Relaxed structures from a DFT study of the reaction Ga(CH3)3(g) → Ga(CH3)2* + CH3* (dissociative adsorption; the two halves go to the two atoms of one dimer) at whichever two nearby dimer atoms give the lowest path (bare Si and bare Si) on clean Si(001)-2×1

They can include metastable forms and reference structures, such as a clean host or a free molecule. Learned potentials proposed many of the starting structures, and made any amorphous part.

A slab (C3GaH41Si112), relaxed in r2SCAN+rVV10 with the first 64 atoms held:
157
Lattice="15.3748 0 0 0 15.3748 0 0 0 27.5" pbc="T T F"
H 1.922 0.789 6
H 5.766 0.789 6
H 9.609 0.789 6
H 13.453 0.789 6
H 1.922 3.055 6
H 5.766 3.055 6
H 9.609 3.055 6
H 13.453 3.055 6
H 1.922 4.633 6
H 5.766 4.633 6
H 9.609 4.633 6
H 13.453 4.633 6
H 1.922 6.899 6
H 5.766 6.899 6
H 9.609 6.899 6
H 13.453 6.899 6
H 1.922 8.476 6
H 5.766 8.476 6
H 9.609 8.476 6
H 13.453 8.476 6
H 1.922 10.742 6
H 5.766 10.742 6
H 9.609 10.742 6
H 13.453 10.742 6
H 1.922 12.32 6
H 5.766 12.32 6
H 9.609 12.32 6
H 13.453 12.32 6
H 1.922 14.586 6
H 5.766 14.586 6
H 9.609 14.586 6
H 13.453 14.586 6
Si 1.922 1.922 6.968
Si 5.766 1.922 6.968
Si 9.609 1.922 6.968
Si 13.453 1.922 6.968
Si 1.922 5.766 6.968
Si 5.766 5.766 6.968
Si 9.609 5.766 6.968
Si 13.453 5.766 6.968
Si 1.922 9.609 6.968
Si 5.766 9.609 6.968
Si 9.609 9.609 6.968
Si 13.453 9.609 6.968
Si 1.922 13.453 6.968
Si 5.766 13.453 6.968
Si 9.609 13.453 6.968
Si 13.453 13.453 6.968
Si 0 1.922 8.327
Si 3.844 1.922 8.327
Si 7.687 1.922 8.327
Si 11.531 1.922 8.327
Si 0 5.766 8.327
Si 3.844 5.766 8.327
Si 7.687 5.766 8.327
Si 11.531 5.766 8.327
Si 0 9.609 8.327
Si 3.844 9.609 8.327
Si 7.687 9.609 8.327
Si 11.531 9.609 8.327
Si 0 13.453 8.327
Si 3.844 13.453 8.327
Si 7.687 13.453 8.327
Si 11.531 13.453 8.327
Si 3.858 0 9.679
Si 7.619 0 9.68
Si 11.552 0 9.691
Si 15.316 0 9.682
Si 3.892 3.842 9.68
Si 7.666 3.847 9.69
Si 11.601 3.846 9.688
Si 15.365 3.841 9.685
Si 3.846 7.687 9.684
Si 7.614 7.687 9.677
Si 11.564 7.687 9.682
Si 15.318 7.687 9.679
Si 3.891 11.533 9.679
Si 7.666 11.528 9.69
Si 11.603 11.53 9.686
Si 15.366 11.533 9.685
Si 1.896 -0.001 10.94
Si 9.573 0 10.939
Si 9.643 3.845 10.949
Si 9.583 7.687 10.914
Si 9.646 11.534 10.944
Si 1.945 3.854 10.956
Si 1.884 7.687 10.952
Si 1.946 11.52 10.957
Si 5.733 0 11.134
Si 13.431 -0.001 11.147
Si 5.779 3.841 11.131
Si 13.491 3.842 11.145
Si 5.729 7.687 11.131
Si 13.437 7.687 11.144
Si 5.778 11.534 11.129
Si 13.492 11.531 11.145
Si 1.924 1.918 12.263
Si 9.606 1.922 12.276
Si 1.924 5.768 12.279
Si 9.609 5.788 12.264
Si 1.927 9.606 12.28
Si 9.614 9.592 12.254
Si 1.924 13.455 12.264
Si 9.607 13.454 12.278
Si 5.747 1.92 12.54
Si 5.696 5.76 12.53
Si 5.697 9.615 12.527
Si 5.747 13.454 12.539
Si 13.475 1.92 12.558
Si 13.503 5.765 12.553
Si 13.504 9.608 12.553
Si 13.475 13.452 12.558
Si 7.74 5.805 13.738
Si 7.746 9.567 13.722
Si 0.13 1.82 13.812
Si 7.77 1.801 13.799
Si 3.733 2.033 13.804
Si 11.435 2.014 13.798
Si 11.46 5.646 13.785
Si 3.688 5.74 13.801
Si 0.135 5.902 13.843
Si 0.136 9.47 13.843
Si 3.692 9.633 13.803
Si 11.459 9.729 13.78
Si 3.734 13.341 13.805
Si 11.436 13.356 13.803
Si 0.129 13.551 13.814
Si 7.77 13.568 13.799
Si 2.867 -0.001 14.541
Si 8.67 3.816 14.529
Si 1.012 3.862 14.529
Si 1.012 11.509 14.53
Si 8.67 11.552 14.526
Si 10.526 15.372 14.543
Si 10.687 7.688 14.555
Si 3.119 7.687 15.016
Si 8.345 7.69 15.03
Si 10.895 3.84 15.238
Si 3.234 3.872 15.221
Si 3.235 11.502 15.222
Si 10.896 11.53 15.243
Si 0.646 -0.001 15.264
Si 0.68 7.687 15.333
Si 8.297 15.372 15.267
H 5.159 7.621 16.365
C 4.096 7.677 16.645
H 3.937 8.587 17.226
H 6.488 10.175 17.165
H 3.863 6.807 17.26
Ga 7.484 7.845 17.301
H 6.818 5.413 17.659
C 7.15 9.68 17.879
H 8.09 10.239 17.9
C 7.267 6.18 18.292
H 8.248 5.816 18.607
H 6.693 9.721 18.868
H 6.646 6.32 19.176

A slab (C3GaH41Si112), relaxed in r2SCAN+rVV10 with the first 64 atoms held:
157
Lattice="15.3748 0 0 0 15.3748 0 0 0 27.5" pbc="T T F"
H 1.922 0.789 6
H 5.766 0.789 6
H 9.609 0.789 6
H 13.453 0.789 6
H 1.922 3.055 6
H 5.766 3.055 6
H 9.609 3.055 6
H 13.453 3.055 6
H 1.922 4.633 6
H 5.766 4.633 6
H 9.609 4.633 6
H 13.453 4.633 6
H 1.922 6.899 6
H 5.766 6.899 6
H 9.609 6.899 6
H 13.453 6.899 6
H 1.922 8.476 6
H 5.766 8.476 6
H 9.609 8.476 6
H 13.453 8.476 6
H 1.922 10.742 6
H 5.766 10.742 6
H 9.609 10.742 6
H 13.453 10.742 6
H 1.922 12.32 6
H 5.766 12.32 6
H 9.609 12.32 6
H 13.453 12.32 6
H 1.922 14.586 6
H 5.766 14.586 6
H 9.609 14.586 6
H 13.453 14.586 6
Si 1.922 1.922 6.968
Si 5.766 1.922 6.968
Si 9.609 1.922 6.968
Si 13.453 1.922 6.968
Si 1.922 5.766 6.968
Si 5.766 5.766 6.968
Si 9.609 5.766 6.968
Si 13.453 5.766 6.968
Si 1.922 9.609 6.968
Si 5.766 9.609 6.968
Si 9.609 9.609 6.968
Si 13.453 9.609 6.968
Si 1.922 13.453 6.968
Si 5.766 13.453 6.968
Si 9.609 13.453 6.968
Si 13.453 13.453 6.968
Si 0 1.922 8.327
Si 3.844 1.922 8.327
Si 7.687 1.922 8.327
Si 11.531 1.922 8.327
Si 0 5.766 8.327
Si 3.844 5.766 8.327
Si 7.687 5.766 8.327
Si 11.531 5.766 8.327
Si 0 9.609 8.327
Si 3.844 9.609 8.327
Si 7.687 9.609 8.327
Si 11.531 9.609 8.327
Si 0 13.453 8.327
Si 3.844 13.453 8.327
Si 7.687 13.453 8.327
Si 11.531 13.453 8.327
Si 3.858 0 9.679
Si 7.619 0 9.68
Si 11.552 0 9.691
Si 15.316 0 9.682
Si 3.891 3.842 9.68
Si 7.666 3.847 9.69
Si 11.601 3.846 9.688
Si 15.364 3.841 9.685
Si 3.846 7.687 9.684
Si 7.615 7.687 9.677
Si 11.564 7.687 9.682
Si 15.318 7.687 9.679
Si 3.892 11.532 9.679
Si 7.666 11.528 9.69
Si 11.603 11.53 9.686
Si 15.366 11.533 9.685
Si 1.896 -0.001 10.94
Si 9.573 0 10.939
Si 9.643 3.846 10.949
Si 9.583 7.687 10.915
Si 9.646 11.534 10.944
Si 1.945 3.854 10.956
Si 1.884 7.687 10.952
Si 1.947 11.52 10.957
Si 5.733 0 11.134
Si 13.431 -0.001 11.148
Si 5.779 3.841 11.131
Si 13.491 3.842 11.145
Si 5.729 7.687 11.131
Si 13.437 7.687 11.144
Si 5.778 11.534 11.129
Si 13.492 11.531 11.145
Si 1.923 1.918 12.263
Si 9.606 1.922 12.275
Si 1.923 5.768 12.279
Si 9.608 5.788 12.265
Si 1.927 9.605 12.281
Si 9.615 9.592 12.254
Si 1.924 13.455 12.264
Si 9.607 13.454 12.277
Si 5.747 1.921 12.54
Si 5.696 5.76 12.53
Si 5.697 9.615 12.527
Si 5.747 13.453 12.539
Si 13.474 1.92 12.558
Si 13.503 5.765 12.553
Si 13.504 9.608 12.553
Si 13.475 13.452 12.558
Si 7.739 5.805 13.739
Si 7.746 9.567 13.721
Si 0.128 1.821 13.812
Si 7.771 1.802 13.798
Si 3.733 2.033 13.804
Si 11.434 2.015 13.799
Si 11.459 5.647 13.785
Si 3.688 5.74 13.801
Si 0.135 5.902 13.843
Si 0.136 9.47 13.843
Si 3.692 9.632 13.804
Si 11.459 9.729 13.78
Si 3.734 13.34 13.805
Si 11.436 13.357 13.802
Si 0.129 13.551 13.813
Si 7.77 13.568 13.799
Si 2.866 -0.001 14.54
Si 8.67 3.817 14.53
Si 1.011 3.862 14.529
Si 1.012 11.509 14.53
Si 8.67 11.552 14.526
Si 10.526 15.373 14.543
Si 10.687 7.688 14.555
Si 3.118 7.685 15.017
Si 8.344 7.691 15.03
Si 10.896 3.841 15.24
Si 3.233 3.871 15.22
Si 3.235 11.502 15.222
Si 10.896 11.53 15.243
Si 0.646 -0.001 15.263
Si 0.68 7.687 15.333
Si 8.297 15.372 15.264
H 5.157 7.595 16.368
C 4.095 7.672 16.646
H 3.95 8.588 17.221
H 6.483 10.181 17.161
H 3.846 6.81 17.268
Ga 7.483 7.852 17.3
H 6.869 5.403 17.658
C 7.149 9.688 17.874
H 8.087 10.249 17.891
C 7.267 6.192 18.299
H 8.243 5.861 18.664
H 6.694 9.731 18.864
H 6.604 6.326 19.154

A slab (C3GaH41Si112), relaxed in r2SCAN+rVV10 with the first 64 atoms held:
157
Lattice="15.3748 0 0 0 15.3748 0 0 0 27.5" pbc="T T F"
H 1.922 0.789 6
H 5.766 0.789 6
H 9.609 0.789 6
H 13.453 0.789 6
H 1.922 3.055 6
H 5.766 3.055 6
H 9.609 3.055 6
H 13.453 3.055 6
H 1.922 4.633 6
H 5.766 4.633 6
H 9.609 4.633 6
H 13.453 4.633 6
H 1.922 6.899 6
H 5.766 6.899 6
H 9.609 6.899 6
H 13.453 6.899 6
H 1.922 8.476 6
H 5.766 8.476 6
H 9.609 8.476 6
H 13.453 8.476 6
H 1.922 10.742 6
H 5.766 10.742 6
H 9.609 10.742 6
H 13.453 10.742 6
H 1.922 12.32 6
H 5.766 12.32 6
H 9.609 12.32 6
H 13.453 12.32 6
H 1.922 14.586 6
H 5.766 14.586 6
H 9.609 14.586 6
H 13.453 14.586 6
Si 1.922 1.922 6.968
Si 5.766 1.922 6.968
Si 9.609 1.922 6.968
Si 13.453 1.922 6.968
Si 1.922 5.766 6.968
Si 5.766 5.766 6.968
Si 9.609 5.766 6.968
Si 13.453 5.766 6.968
Si 1.922 9.609 6.968
Si 5.766 9.609 6.968
Si 9.609 9.609 6.968
Si 13.453 9.609 6.968
Si 1.922 13.453 6.968
Si 5.766 13.453 6.968
Si 9.609 13.453 6.968
Si 13.453 13.453 6.968
Si 0 1.922 8.327
Si 3.844 1.922 8.327
Si 7.687 1.922 8.327
Si 11.531 1.922 8.327
Si 0 5.766 8.327
Si 3.844 5.766 8.327
Si 7.687 5.766 8.327
Si 11.531 5.766 8.327
Si 0 9.609 8.327
Si 3.844 9.609 8.327
Si 7.687 9.609 8.327
Si 11.531 9.609 8.327
Si 0 13.453 8.327
Si 3.844 13.453 8.327
Si 7.687 13.453 8.327
Si 11.531 13.453 8.327
Si 3.867 0 9.685
Si 11.55 0.003 9.683
Si 15.32 0.002 9.679
Si 3.906 3.844 9.68
Si 7.674 3.844 9.687
Si 11.597 3.844 9.682
Si 15.358 3.844 9.689
Si 3.866 7.687 9.684
Si 7.632 7.69 9.689
Si 11.548 7.685 9.684
Si 15.318 7.684 9.677
Si 3.903 11.531 9.682
Si 7.654 11.531 9.679
Si 11.579 11.531 9.683
Si 15.36 11.531 9.685
Si 7.632 15.373 9.689
Si 1.897 -0.001 10.939
Si 1.954 3.843 10.942
Si 9.646 3.845 10.943
Si 1.895 7.685 10.936
Si 1.951 11.532 10.947
Si 9.617 11.533 10.936
Si 9.593 0.005 10.953
Si 9.591 7.686 10.956
Si 13.432 0.014 11.13
Si 5.791 3.843 11.138
Si 13.478 3.844 11.149
Si 5.741 7.692 11.145
Si 13.43 7.673 11.13
Si 5.781 11.532 11.145
Si 13.472 11.532 11.13
Si 5.741 15.368 11.146
Si 1.924 1.92 12.267
Si 9.612 1.93 12.28
Si 1.921 5.766 12.266
Si 9.609 5.76 12.28
Si 1.918 9.603 12.265
Si 9.541 9.621 12.273
Si 9.546 13.448 12.267
Si 1.924 13.456 12.273
Si 5.758 1.922 12.544
Si 5.758 5.764 12.544
Si 13.479 9.6 12.521
Si 13.481 13.461 12.522
Si 13.454 1.923 12.562
Si 13.45 5.765 12.562
Si 5.767 9.61 12.557
Si 5.771 13.45 12.56
Si 0.113 1.812 13.806
Si 7.781 1.823 13.797
Si 3.736 2.024 13.804
Si 11.425 2.046 13.825
Si 11.422 5.645 13.826
Si 3.735 5.658 13.803
Si 0.11 5.871 13.806
Si 7.779 5.864 13.8
Si 0.109 9.487 13.804
Si 7.783 9.599 13.825
Si 11.449 9.592 13.76
Si 3.734 9.71 13.798
Si 3.741 13.346 13.809
Si 7.793 13.466 13.821
Si 11.448 13.471 13.757
Si 0.111 13.571 13.806
Si 10.45 0.056 14.531
Si 1.002 3.842 14.536
Si 8.661 3.843 14.545
Si 10.444 7.634 14.532
Si 2.849 7.685 14.541
Si 0.976 11.528 14.525
Si 10.422 11.531 14.518
Si 2.857 15.37 14.552
Si 8.196 11.533 15.15
Si 8.245 7.711 15.217
Si 3.19 11.525 15.242
Si 8.252 15.355 15.215
Si 0.626 0.003 15.276
Si 3.224 3.842 15.262
Si 10.885 3.844 15.281
Si 0.623 7.68 15.275
H 6.266 13.881 16.994
H 5.294 12.4 17.143
C 6.119 12.969 17.579
Ga 7.771 11.867 17.727
H 9.618 13.71 17.683
H 6.709 9.497 17.818
H 10.327 12.132 18.08
H 8.428 9.396 18.224
C 9.461 12.781 18.236
C 7.525 9.998 18.342
H 5.813 13.272 18.586
H 9.427 13.034 19.3
H 7.273 10.014 19.408

A slab (C3GaH41Si112), relaxed in r2SCAN+rVV10 with the first 64 atoms held:
157
Lattice="15.3748 0 0 0 15.3748 0 0 0 27.5" pbc="T T F"
H 1.922 0.789 6
H 5.766 0.789 6
H 9.609 0.789 6
H 13.453 0.789 6
H 1.922 3.055 6
H 5.766 3.055 6
H 9.609 3.055 6
H 13.453 3.055 6
H 1.922 4.633 6
H 5.766 4.633 6
H 9.609 4.633 6
H 13.453 4.633 6
H 1.922 6.899 6
H 5.766 6.899 6
H 9.609 6.899 6
H 13.453 6.899 6
H 1.922 8.476 6
H 5.766 8.476 6
H 9.609 8.476 6
H 13.453 8.476 6
H 1.922 10.742 6
H 5.766 10.742 6
H 9.609 10.742 6
H 13.453 10.742 6
H 1.922 12.32 6
H 5.766 12.32 6
H 9.609 12.32 6
H 13.453 12.32 6
H 1.922 14.586 6
H 5.766 14.586 6
H 9.609 14.586 6
H 13.453 14.586 6
Si 1.922 1.922 6.968
Si 5.766 1.922 6.968
Si 9.609 1.922 6.968
Si 13.453 1.922 6.968
Si 1.922 5.766 6.968
Si 5.766 5.766 6.968
Si 9.609 5.766 6.968
Si 13.453 5.766 6.968
Si 1.922 9.609 6.968
Si 5.766 9.609 6.968
Si 9.609 9.609 6.968
Si 13.453 9.609 6.968
Si 1.922 13.453 6.968
Si 5.766 13.453 6.968
Si 9.609 13.453 6.968
Si 13.453 13.453 6.968
Si 0 1.922 8.327
Si 3.844 1.922 8.327
Si 7.687 1.922 8.327
Si 11.531 1.922 8.327
Si 0 5.766 8.327
Si 3.844 5.766 8.327
Si 7.687 5.766 8.327
Si 11.531 5.766 8.327
Si 0 9.609 8.327
Si 3.844 9.609 8.327
Si 7.687 9.609 8.327
Si 11.531 9.609 8.327
Si 0 13.453 8.327
Si 3.844 13.453 8.327
Si 7.687 13.453 8.327
Si 11.531 13.453 8.327
Si 3.859 0 9.678
Si 7.623 0 9.677
Si 11.553 0 9.69
Si 15.315 0 9.679
Si 3.891 3.842 9.68
Si 7.663 3.848 9.692
Si 11.593 3.844 9.687
Si 15.365 3.84 9.682
Si 3.852 7.687 9.685
Si 7.617 7.688 9.681
Si 11.565 7.687 9.683
Si 15.328 7.688 9.683
Si 3.89 11.532 9.681
Si 7.663 11.527 9.692
Si 11.592 11.53 9.687
Si 15.366 11.534 9.682
Si 1.894 0 10.932
Si 9.576 0 10.936
Si 9.587 7.687 10.919
Si 9.638 3.846 10.956
Si 1.946 3.854 10.958
Si 1.896 7.687 10.962
Si 1.945 11.521 10.959
Si 9.638 11.527 10.956
Si 5.738 -0.001 11.129
Si 13.434 0 11.146
Si 5.776 3.844 11.132
Si 13.488 3.831 11.131
Si 5.731 7.687 11.139
Si 13.444 7.687 11.139
Si 5.776 11.53 11.132
Si 13.488 11.542 11.131
Si 1.923 1.916 12.258
Si 9.607 1.918 12.276
Si 1.951 5.769 12.29
Si 9.616 5.793 12.271
Si 1.952 9.605 12.29
Si 9.617 9.58 12.273
Si 1.923 13.459 12.259
Si 9.607 13.456 12.275
Si 5.755 1.919 12.534
Si 13.495 5.75 12.529
Si 5.697 5.759 12.538
Si 5.697 9.615 12.539
Si 13.495 9.624 12.529
Si 5.756 13.455 12.533
Si 13.478 1.919 12.558
Si 13.478 13.455 12.556
Si 7.741 5.805 13.744
Si 7.74 9.566 13.746
Si 0.132 1.809 13.814
Si 7.774 1.8 13.799
Si 3.739 2.024 13.79
Si 11.437 2.014 13.797
Si 11.473 5.653 13.773
Si 0.127 5.839 13.807
Si 3.702 5.75 13.839
Si 0.127 9.534 13.807
Si 3.702 9.624 13.838
Si 11.474 9.727 13.776
Si 3.74 13.354 13.789
Si 11.437 13.367 13.795
Si 0.132 13.566 13.814
Si 7.775 13.57 13.798
Si 2.864 0.002 14.535
Si 10.523 0.003 14.542
Si 1.038 3.83 14.541
Si 8.679 3.816 14.519
Si 1.035 11.543 14.539
Si 8.681 11.555 14.519
Si 10.748 7.69 14.588
Si 8.397 7.685 15.008
Si 0.691 7.686 15.145
Si 3.199 7.687 15.083
Si 10.901 3.845 15.223
Si 3.259 3.852 15.216
Si 3.255 11.524 15.211
Si 10.903 11.536 15.223
Si 0.644 -0.001 15.28
Si 8.295 15.372 15.27
C 7.866 7.683 16.808
H 6.775 7.679 16.868
H 8.245 6.797 17.32
Ga 2.034 7.684 17.274
H 8.239 8.571 17.321
H 1.543 5.161 17.575
H 1.575 10.215 17.571
C 1.932 5.957 18.209
C 1.928 9.409 18.213
H 2.921 5.654 18.556
H 2.91 9.692 18.595
H 1.276 6.07 19.075
H 1.242 9.303 19.056

A slab (C3GaH41Si112), relaxed in r2SCAN+rVV10 with the first 64 atoms held:
157
Lattice="15.3748 0 0 0 15.3748 0 0 0 27.5" pbc="T T F"
H 1.922 0.789 6
H 5.766 0.789 6
H 9.609 0.789 6
H 13.453 0.789 6
H 1.922 3.055 6
H 5.766 3.055 6
H 9.609 3.055 6
H 13.453 3.055 6
H 1.922 4.633 6
H 5.766 4.633 6
H 9.609 4.633 6
H 13.453 4.633 6
H 1.922 6.899 6
H 5.766 6.899 6
H 9.609 6.899 6
H 13.453 6.899 6
H 1.922 8.476 6
H 5.766 8.476 6
H 9.609 8.476 6
H 13.453 8.476 6
H 1.922 10.742 6
H 5.766 10.742 6
H 9.609 10.742 6
H 13.453 10.742 6
H 1.922 12.32 6
H 5.766 12.32 6
H 9.609 12.32 6
H 13.453 12.32 6
H 1.922 14.586 6
H 5.766 14.586 6
H 9.609 14.586 6
H 13.453 14.586 6
Si 1.922 1.922 6.968
Si 5.766 1.922 6.968
Si 9.609 1.922 6.968
Si 13.453 1.922 6.968
Si 1.922 5.766 6.968
Si 5.766 5.766 6.968
Si 9.609 5.766 6.968
Si 13.453 5.766 6.968
Si 1.922 9.609 6.968
Si 5.766 9.609 6.968
Si 9.609 9.609 6.968
Si 13.453 9.609 6.968
Si 1.922 13.453 6.968
Si 5.766 13.453 6.968
Si 9.609 13.453 6.968
Si 13.453 13.453 6.968
Si 0 1.922 8.327
Si 3.844 1.922 8.327
Si 7.687 1.922 8.327
Si 11.531 1.922 8.327
Si 0 5.766 8.327
Si 3.844 5.766 8.327
Si 7.687 5.766 8.327
Si 11.531 5.766 8.327
Si 0 9.609 8.327
Si 3.844 9.609 8.327
Si 7.687 9.609 8.327
Si 11.531 9.609 8.327
Si 0 13.453 8.327
Si 3.844 13.453 8.327
Si 7.687 13.453 8.327
Si 11.531 13.453 8.327
Si 3.857 0 9.687
Si 7.622 0 9.68
Si 11.546 0 9.688
Si 15.311 0 9.682
Si 3.896 3.841 9.683
Si 7.669 3.842 9.685
Si 11.583 3.842 9.686
Si 15.355 3.841 9.685
Si 3.871 7.687 9.68
Si 7.635 7.687 9.682
Si 11.561 7.687 9.679
Si 15.324 7.687 9.682
Si 3.896 11.533 9.683
Si 7.669 11.532 9.685
Si 11.583 11.532 9.686
Si 15.356 11.534 9.685
Si 1.888 0 10.946
Si 9.574 0 10.941
Si 1.909 7.687 10.938
Si 9.597 7.687 10.934
Si 1.944 3.843 10.952
Si 9.63 3.847 10.957
Si 1.944 11.531 10.952
Si 9.63 11.528 10.958
Si 5.738 0 11.141
Si 13.428 0 11.144
Si 5.787 3.837 11.13
Si 13.475 3.835 11.134
Si 5.749 7.687 11.136
Si 13.439 7.687 11.137
Si 5.787 11.538 11.13
Si 13.475 11.539 11.135
Si 1.921 1.92 12.276
Si 9.606 1.918 12.275
Si 1.956 5.771 12.262
Si 9.644 5.78 12.268
Si 1.956 9.603 12.262
Si 9.644 9.595 12.268
Si 1.921 13.455 12.277
Si 9.607 13.457 12.276
Si 5.77 1.921 12.549
Si 5.756 5.755 12.53
Si 13.447 5.755 12.533
Si 5.755 9.619 12.53
Si 13.447 9.619 12.533
Si 5.77 13.453 12.548
Si 13.459 1.919 12.555
Si 13.459 13.456 12.555
Si 0.109 1.805 13.821
Si 7.791 1.804 13.816
Si 3.745 2.021 13.803
Si 11.429 2.015 13.804
Si 3.738 5.69 13.79
Si 11.43 5.699 13.795
Si 0.113 5.806 13.751
Si 7.793 5.811 13.754
Si 0.112 9.567 13.751
Si 7.793 9.563 13.754
Si 3.738 9.684 13.789
Si 11.43 9.676 13.795
Si 3.746 13.354 13.803
Si 11.429 13.361 13.805
Si 0.109 13.568 13.821
Si 7.791 13.57 13.816
Si 2.862 0 14.541
Si 10.527 0 14.545
Si 1.03 3.816 14.535
Si 8.718 3.814 14.524
Si 1.03 11.558 14.535
Si 8.717 11.56 14.524
Si 3.15 7.687 14.864
Si 10.843 7.687 14.886
Si 0.76 7.686 15.027
Si 8.458 7.687 15.033
Si 3.247 3.853 15.231
Si 10.93 3.852 15.224
Si 3.246 11.522 15.23
Si 10.929 11.523 15.224
Si 0.641 -0.001 15.276
Si 8.302 0 15.283
H 6.663 7.686 16.749
C 7.755 7.686 16.778
H 8.089 6.801 17.322
Ga 0.14 7.683 17.347
H 8.088 8.572 17.322
H 14.625 5.316 17.644
H 14.634 10.055 17.643
H 0.922 5.418 18.177
C 15.333 5.934 18.2
C 15.329 9.427 18.207
H 0.921 9.937 18.204
H 15 6.01 19.235
H 14.979 9.347 19.236

A slab (C3GaH41Si112), relaxed in r2SCAN+rVV10 with the first 64 atoms held:
157
Lattice="15.3748 0 0 0 15.3748 0 0 0 27.5" pbc="T T F"
H 1.922 0.789 6
H 5.766 0.789 6
H 9.609 0.789 6
H 13.453 0.789 6
H 1.922 3.055 6
H 5.766 3.055 6
H 9.609 3.055 6
H 13.453 3.055 6
H 1.922 4.633 6
H 5.766 4.633 6
H 9.609 4.633 6
H 13.453 4.633 6
H 1.922 6.899 6
H 5.766 6.899 6
H 9.609 6.899 6
H 13.453 6.899 6
H 1.922 8.476 6
H 5.766 8.476 6
H 9.609 8.476 6
H 13.453 8.476 6
H 1.922 10.742 6
H 5.766 10.742 6
H 9.609 10.742 6
H 13.453 10.742 6
H 1.922 12.32 6
H 5.766 12.32 6
H 9.609 12.32 6
H 13.453 12.32 6
H 1.922 14.586 6
H 5.766 14.586 6
H 9.609 14.586 6
H 13.453 14.586 6
Si 1.922 1.922 6.968
Si 5.766 1.922 6.968
Si 9.609 1.922 6.968
Si 13.453 1.922 6.968
Si 1.922 5.766 6.968
Si 5.766 5.766 6.968
Si 9.609 5.766 6.968
Si 13.453 5.766 6.968
Si 1.922 9.609 6.968
Si 5.766 9.609 6.968
Si 9.609 9.609 6.968
Si 13.453 9.609 6.968
Si 1.922 13.453 6.968
Si 5.766 13.453 6.968
Si 9.609 13.453 6.968
Si 13.453 13.453 6.968
Si 0 1.922 8.327
Si 3.844 1.922 8.327
Si 7.687 1.922 8.327
Si 11.531 1.922 8.327
Si 0 5.766 8.327
Si 3.844 5.766 8.327
Si 7.687 5.766 8.327
Si 11.531 5.766 8.327
Si 0 9.609 8.327
Si 3.844 9.609 8.327
Si 7.687 9.609 8.327
Si 11.531 9.609 8.327
Si 0 13.453 8.327
Si 3.844 13.453 8.327
Si 7.687 13.453 8.327
Si 11.531 13.453 8.327
Si 3.86 0 9.68
Si 7.622 0 9.679
Si 11.551 0 9.689
Si 15.314 0 9.677
Si 3.892 3.841 9.681
Si 7.662 3.847 9.693
Si 11.592 3.845 9.686
Si 15.367 3.841 9.68
Si 3.853 7.687 9.685
Si 7.617 7.688 9.682
Si 11.565 7.687 9.682
Si 15.329 7.688 9.683
Si 3.891 11.533 9.682
Si 7.662 11.527 9.693
Si 11.591 11.529 9.686
Si 15.367 11.534 9.68
Si 1.893 0 10.931
Si 9.575 0 10.939
Si 9.587 7.687 10.919
Si 9.637 3.845 10.955
Si 1.946 3.854 10.957
Si 1.897 7.687 10.962
Si 1.946 11.521 10.959
Si 9.637 11.527 10.955
Si 5.739 -0.001 11.134
Si 13.433 0 11.142
Si 5.776 3.841 11.137
Si 13.489 3.835 11.126
Si 5.732 7.687 11.14
Si 13.444 7.687 11.138
Si 5.776 11.533 11.137
Si 13.489 11.539 11.125
Si 1.919 1.916 12.256
Si 9.608 1.919 12.278
Si 1.952 5.769 12.289
Si 9.617 5.792 12.271
Si 1.953 9.606 12.289
Si 9.617 9.581 12.273
Si 1.921 13.46 12.258
Si 9.609 13.455 12.276
Si 5.754 1.916 12.544
Si 13.48 1.923 12.548
Si 5.698 5.758 12.54
Si 13.495 5.751 12.526
Si 5.698 9.616 12.541
Si 13.495 9.624 12.526
Si 5.756 13.458 12.543
Si 13.48 13.451 12.546
Si 7.743 5.804 13.746
Si 7.742 9.567 13.749
Si 0.127 1.812 13.809
Si 7.779 1.798 13.809
Si 3.731 2.019 13.793
Si 11.446 2.021 13.791
Si 3.702 5.748 13.838
Si 11.474 5.654 13.772
Si 0.126 5.839 13.805
Si 0.126 9.535 13.804
Si 3.702 9.626 13.839
Si 11.476 9.726 13.774
Si 3.732 13.36 13.794
Si 11.445 13.359 13.788
Si 0.126 13.565 13.81
Si 7.781 13.571 13.807
Si 2.834 0.002 14.534
Si 10.557 0.003 14.537
Si 1.032 3.831 14.543
Si 8.69 3.815 14.516
Si 1.03 11.544 14.54
Si 8.691 11.555 14.517
Si 10.752 7.69 14.59
Si 8.4 7.685 15.01
Si 0.695 7.687 15.14
Si 3.201 7.687 15.079
Si 10.912 3.847 15.226
Si 3.253 3.851 15.215
Si 3.249 11.525 15.212
Si 10.913 11.535 15.225
Si 0.613 0.001 15.281
Si 8.333 15.371 15.269
C 7.869 7.683 16.81
H 6.778 7.679 16.869
H 8.249 6.797 17.322
Ga 2.036 7.673 17.269
H 8.243 8.57 17.323
H 1.353 5.206 17.614
H 1.504 10.181 17.599
C 1.936 5.931 18.182
C 1.941 9.395 18.214
H 2.932 5.512 18.331
H 2.939 9.722 18.511
H 1.332 9.268 19.111
H 1.463 6.075 19.156
